Relaxed structures: Fm-3m CaS(100) on I-42d CdSiAs2(110)

8 cells of CaS(100) on 3 of CdSiAs2(110), with [01-1] along [1-10]; the film is strained by +3.8% and +1.9% in the plane and −0.9% along its normal. The learned potential PET-MAD placed the film on the substrate, for up to three pairs of terminations. DFT then relaxed up to 6 Å on each side of the interface, with the rest of the substrate held and the rest of the film rigid, and the same atoms of each slab alone.

The strained slab of Fm-3m CaS(100) alone (56 Ca and 56 S atoms), relaxed in r2SCAN+rVV10:
112
Lattice="5.0663 6.6295 0 -15.5457 6.6295 0 0 0 30.24" pbc="T T F"
S -2.498 1.904 6.658
Ca 0.395 2.316 6.745
Ca -8.643 3.974 6.745
S -5.752 4.39 6.658
Ca -2.856 4.803 6.745
S 0.034 5.219 6.658
Ca 2.929 5.631 6.745
Ca -11.896 6.46 6.745
S -9.005 6.877 6.657
Ca -6.11 7.288 6.745
S -3.218 7.705 6.658
Ca -0.325 8.117 6.745
S -12.259 9.362 6.658
Ca -9.364 9.774 6.745
S -6.473 10.192 6.657
S -9.724 12.678 6.658
Ca -2.498 1.903 9.471
S 0.395 2.319 9.502
S -8.645 3.976 9.503
Ca -5.751 4.389 9.471
S -2.859 4.805 9.502
Ca 0.036 5.218 9.471
S 2.928 5.633 9.502
S -11.899 6.462 9.502
Ca -9.004 6.875 9.47
S -6.112 7.291 9.503
Ca -3.218 7.704 9.471
S -0.326 8.12 9.502
Ca -12.257 9.361 9.471
S -9.365 9.777 9.502
Ca -6.47 10.189 9.471
Ca -9.724 12.676 9.471
S -2.498 1.903 12.303
Ca 0.395 2.318 12.303
Ca -8.644 3.975 12.303
S -5.751 4.389 12.303
Ca -2.858 4.804 12.303
S 0.035 5.218 12.303
Ca 2.929 5.633 12.303
Ca -11.897 6.461 12.303
S -9.004 6.876 12.303
Ca -6.111 7.29 12.303
S -3.218 7.704 12.303
Ca -0.325 8.119 12.303
S -12.257 9.362 12.303
Ca -9.364 9.776 12.303
S -6.471 10.19 12.303
S -9.724 12.676 12.303
Ca -2.498 1.903 15.121
S 0.395 2.318 15.121
S -8.644 3.975 15.121
Ca -5.751 4.389 15.121
S -2.858 4.804 15.121
Ca 0.035 5.218 15.121
S 2.929 5.633 15.121
S -11.897 6.461 15.121
Ca -9.004 6.876 15.121
S -6.111 7.29 15.121
Ca -3.218 7.704 15.121
S -0.325 8.119 15.121
Ca -12.257 9.362 15.121
S -9.364 9.776 15.121
Ca -6.471 10.19 15.121
Ca -9.724 12.676 15.121
S -2.498 1.903 17.939
Ca 0.395 2.318 17.939
Ca -8.644 3.975 17.939
S -5.751 4.389 17.939
Ca -2.858 4.804 17.939
S 0.035 5.218 17.939
Ca 2.929 5.633 17.939
Ca -11.897 6.461 17.939
S -9.004 6.876 17.939
Ca -6.111 7.29 17.939
S -3.218 7.704 17.939
Ca -0.325 8.119 17.939
S -12.257 9.362 17.939
Ca -9.364 9.776 17.939
S -6.471 10.19 17.939
S -9.724 12.676 17.939
S 0.394 2.319 20.738
S -8.646 3.976 20.738
S -2.859 4.805 20.738
S 2.927 5.633 20.738
S -11.899 6.462 20.738
S -6.112 7.291 20.738
S -0.326 8.12 20.738
S -9.366 9.777 20.738
Ca -2.494 1.905 20.772
Ca -5.747 4.391 20.772
Ca 0.039 5.22 20.772
Ca -9.001 6.877 20.772
Ca -3.214 7.706 20.772
Ca -12.254 9.363 20.772
Ca -6.467 10.192 20.772
Ca -9.72 12.678 20.772
Ca 0.397 2.317 23.498
Ca -8.642 3.975 23.498
Ca -2.856 4.803 23.498
Ca 2.93 5.632 23.498
Ca -11.895 6.461 23.498
Ca -6.109 7.29 23.498
Ca -0.323 8.118 23.498
Ca -9.362 9.776 23.498
S -2.497 1.905 23.584
S -5.75 4.391 23.584
S 0.036 5.219 23.584
S -9.003 6.877 23.584
S -3.217 7.705 23.584
S -12.256 9.363 23.584
S -6.47 10.191 23.584
S -9.723 12.678 23.584
